Relaxed structures from a DFT study of CHCCHCC adsorbed on Al/Co-terminated CoAl(110)

They can include metastable forms and reference structures, such as a clean host or a free molecule. Learned potentials proposed many of the starting structures, and made any amorphous part.

A slab (Al32C5Co32H2), relaxed in rev-vdW-DF2 with the first 32 atoms held:
71
Lattice="9.8332 0 0 -3.2777 9.2708 0 0 0 22.5" pbc="T T F"
Al 0 0 6
Co 2.458 0 6
Al 4.917 0 6
Co 7.375 0 6
Co -0.819 2.318 6
Al 1.639 2.318 6
Co 4.097 2.318 6
Al 6.555 2.318 6
Al -1.639 4.635 6
Co 0.819 4.635 6
Al 3.278 4.635 6
Co 5.736 4.635 6
Co -2.458 6.953 6
Al 0 6.953 6
Co 2.458 6.953 6
Al 4.917 6.953 6
Co 0.819 1.159 8.007
Al 3.278 1.159 8.007
Co 5.736 1.159 8.007
Al 8.194 1.159 8.007
Al 0 3.477 8.007
Co 2.458 3.477 8.007
Al 4.917 3.477 8.007
Co 7.375 3.477 8.007
Co -0.819 5.794 8.007
Al 1.639 5.794 8.007
Co 4.097 5.794 8.007
Al 6.555 5.794 8.007
Al -1.639 8.112 8.007
Co 0.819 8.112 8.007
Al 3.278 8.112 8.007
Co 5.736 8.112 8.007
Co 2.467 0.003 10.019
Co 7.374 0.002 10.002
Al 9.826 0.005 10.033
Al 1.627 2.314 10.001
Co 4.073 2.322 10.021
Al 6.544 2.314 9.993
Co 9.013 2.313 10.002
Co 0.825 4.638 10.018
Al 3.291 4.626 10.022
Co 5.731 4.636 9.991
Al 8.177 4.649 10.016
Co -2.452 6.958 10.013
Al -0.002 6.956 10.009
Co 2.456 6.956 9.998
Al 4.922 6.962 9.995
Al 1.642 9.266 10.035
Co 5.755 1.197 11.939
Co 7.301 3.446 11.916
Co 4.152 5.85 11.921
Co 0.852 1.26 12.038
Co 2.393 3.39 12.023
Al -0.153 3.553 12.042
Al 1.784 5.761 12.023
Co -0.875 5.892 12.006
Co 0.702 8.062 12.041
Co 5.693 8.1 11.954
Al 3.336 1.122 12.122
Al 4.876 3.498 12.127
Al 6.554 5.79 12.133
Al 3.236 8.135 12.13
Al -1.733 8.209 12.127
Al 8.208 1.16 12.153
C 0.436 6.778 13.33
C 1.862 2.068 13.541
C 1.37 3.382 13.62
C 0.296 5.535 13.713
C 0.545 4.25 14.316
H 2.419 1.632 14.388
H -0.002 3.947 15.215

A slab (Al32C5Co32H2), relaxed in rev-vdW-DF2 with the first 32 atoms held:
71
Lattice="9.8332 0 0 -3.2777 9.2708 0 0 0 22.5" pbc="T T F"
Al 0 0 6
Co 2.458 0 6
Al 4.917 0 6
Co 7.375 0 6
Co -0.819 2.318 6
Al 1.639 2.318 6
Co 4.097 2.318 6
Al 6.555 2.318 6
Al -1.639 4.635 6
Co 0.819 4.635 6
Al 3.278 4.635 6
Co 5.736 4.635 6
Co -2.458 6.953 6
Al 0 6.953 6
Co 2.458 6.953 6
Al 4.917 6.953 6
Co 0.819 1.159 8.007
Al 3.278 1.159 8.007
Co 5.736 1.159 8.007
Al 8.194 1.159 8.007
Al 0 3.477 8.007
Co 2.458 3.477 8.007
Al 4.917 3.477 8.007
Co 7.375 3.477 8.007
Co -0.819 5.794 8.007
Al 1.639 5.794 8.007
Co 4.097 5.794 8.007
Al 6.555 5.794 8.007
Al -1.639 8.112 8.007
Co 0.819 8.112 8.007
Al 3.278 8.112 8.007
Co 5.736 8.112 8.007
Co -0.814 2.317 9.991
Al 1.625 2.328 10.023
Co 4.091 2.315 10.018
Al 6.574 2.305 10.016
Al -1.627 4.64 9.992
Co 0.843 4.631 10.022
Al 3.29 4.639 10.002
Co 5.737 4.641 10.002
Al 4.924 6.949 10.032
Co -2.457 6.951 10.003
Al -0.003 6.958 10.035
Co 2.45 6.951 10.019
Co -0.817 9.268 9.998
Al 1.641 9.268 10.009
Co 4.091 9.266 10.013
Al 6.55 9.262 9.995
Co 0.764 1.104 11.921
Co 7.45 3.509 11.916
Co -0.837 5.757 11.939
Co 5.793 1.061 12.004
Al 3.133 1.193 12.023
Al 5.071 3.401 12.041
Co 2.525 3.563 12.024
Co 4.066 5.694 12.037
Co 5.779 8.124 11.953
Co 0.937 8.164 12.041
Al 8.196 1.164 12.133
Al 0.041 3.456 12.127
Al 1.581 5.832 12.122
Al 3.372 8.015 12.126
Al -1.597 8.089 12.13
Al 6.543 5.794 12.152
C 4.482 0.179 13.329
C 3.057 4.887 13.541
C 3.55 3.574 13.619
C 4.626 1.422 13.71
C 4.38 2.708 14.312
H 2.499 5.322 14.389
H 4.931 3.011 15.209

A slab (Al32C5Co32H2), relaxed in rev-vdW-DF2 with the first 32 atoms held:
71
Lattice="9.8332 0 0 -3.2777 9.2708 0 0 0 22.5" pbc="T T F"
Al 0 0 6
Co 2.458 0 6
Al 4.917 0 6
Co 7.375 0 6
Co -0.819 2.318 6
Al 1.639 2.318 6
Co 4.097 2.318 6
Al 6.555 2.318 6
Al -1.639 4.635 6
Co 0.819 4.635 6
Al 3.278 4.635 6
Co 5.736 4.635 6
Co -2.458 6.953 6
Al 0 6.953 6
Co 2.458 6.953 6
Al 4.917 6.953 6
Co 0.819 1.159 8.007
Al 3.278 1.159 8.007
Co 5.736 1.159 8.007
Al 8.194 1.159 8.007
Al 0 3.477 8.007
Co 2.458 3.477 8.007
Al 4.917 3.477 8.007
Co 7.375 3.477 8.007
Co -0.819 5.794 8.007
Al 1.639 5.794 8.007
Co 4.097 5.794 8.007
Al 6.555 5.794 8.007
Al -1.639 8.112 8.007
Co 0.819 8.112 8.007
Al 3.278 8.112 8.007
Co 5.736 8.112 8.007
Al 4.911 0 10.032
Al 9.823 0.016 10.016
Co -0.812 2.331 9.994
Al 1.652 2.31 10.005
Co 4.115 2.32 10.037
Al 6.568 2.319 10.021
Co 0.797 4.623 9.987
Al 3.297 4.615 9.991
Al 8.182 4.647 10.026
Al 4.919 6.949 10.012
Al -0.023 6.961 9.995
Co 2.458 6.971 9.982
Co 7.37 6.962 10.011
Co -0.806 9.261 10.031
Co 4.093 9.269 9.988
Co 5.723 4.636 10.051
Co 5.762 1.144 11.943
Co 0.84 1.209 11.94
Al 1.63 5.751 11.859
Co 5.705 8.11 11.932
Co 2.506 3.492 11.994
Co 7.41 3.486 11.951
Co 4.028 5.761 12.008
Co -0.795 5.897 12.049
Al 3.299 1.143 12.129
Al 8.213 1.165 12.118
Al 0.009 3.499 12.125
Al 6.566 5.8 12.125
Co 0.758 8.016 12.061
Al 3.258 8.108 12.087
Al -1.732 8.185 12.114
Al 5.042 3.395 12.33
C 3.7 4.337 13.402
C -0.425 7.195 13.548
C 2.931 5.433 13.604
C 0.911 6.812 13.557
C 1.78 5.936 14.255
H -0.97 7.553 14.435
H 1.384 5.378 15.113

A slab (Al32C5Co32H2), relaxed in rev-vdW-DF2 with the first 32 atoms held:
71
Lattice="9.8332 0 0 -3.2777 9.2708 0 0 0 22.5" pbc="T T F"
Al 0 0 6
Co 2.458 0 6
Al 4.917 0 6
Co 7.375 0 6
Co -0.819 2.318 6
Al 1.639 2.318 6
Co 4.097 2.318 6
Al 6.555 2.318 6
Al -1.639 4.635 6
Co 0.819 4.635 6
Al 3.278 4.635 6
Co 5.736 4.635 6
Co -2.458 6.953 6
Al 0 6.953 6
Co 2.458 6.953 6
Al 4.917 6.953 6
Co 0.819 1.159 8.007
Al 3.278 1.159 8.007
Co 5.736 1.159 8.007
Al 8.194 1.159 8.007
Al 0 3.477 8.007
Co 2.458 3.477 8.007
Al 4.917 3.477 8.007
Co 7.375 3.477 8.007
Co -0.819 5.794 8.007
Al 1.639 5.794 8.007
Co 4.097 5.794 8.007
Al 6.555 5.794 8.007
Al -1.639 8.112 8.007
Co 0.819 8.112 8.007
Al 3.278 8.112 8.007
Co 5.736 8.112 8.007
Al 4.897 0.014 10.011
Co -0.813 2.303 10.005
Al 1.65 2.31 10.014
Co 4.101 2.331 9.994
Al 6.563 2.322 9.995
Al -1.611 4.616 9.99
Co 0.835 4.634 10.005
Al 3.284 4.644 10.047
Co 5.73 4.643 10.015
Al -0.001 6.944 9.995
Co 2.462 6.946 10.02
Al 4.904 6.962 10.008
Co 7.366 6.957 10.015
Co -0.831 9.263 9.994
Co 4.105 9.269 10.02
Al 6.549 9.262 10.047
Co 5.761 1.232 11.918
Co 0.759 8.064 11.919
Co 0.855 1.143 11.957
Co 2.485 3.448 11.957
Co 7.482 3.465 11.984
Co -0.774 5.697 11.985
Al 6.604 5.76 11.972
Al 3.138 8.211 12.036
Al 3.307 1.138 12.123
Al 8.224 1.137 12.149
Al 0.082 3.418 12.146
Al 4.936 3.5 12.117
Al 1.669 5.773 12.149
Co 4.17 5.903 12.088
Co 5.658 8.007 12.088
Al -1.654 8.086 12.117
C 7.935 4.818 13.292
C 4.31 7.384 13.494
C 5.431 6.588 13.572
C 7.254 5.3 14.292
H 3.774 7.763 14.377
C 6.192 6.051 14.678
H 5.904 6.258 15.712
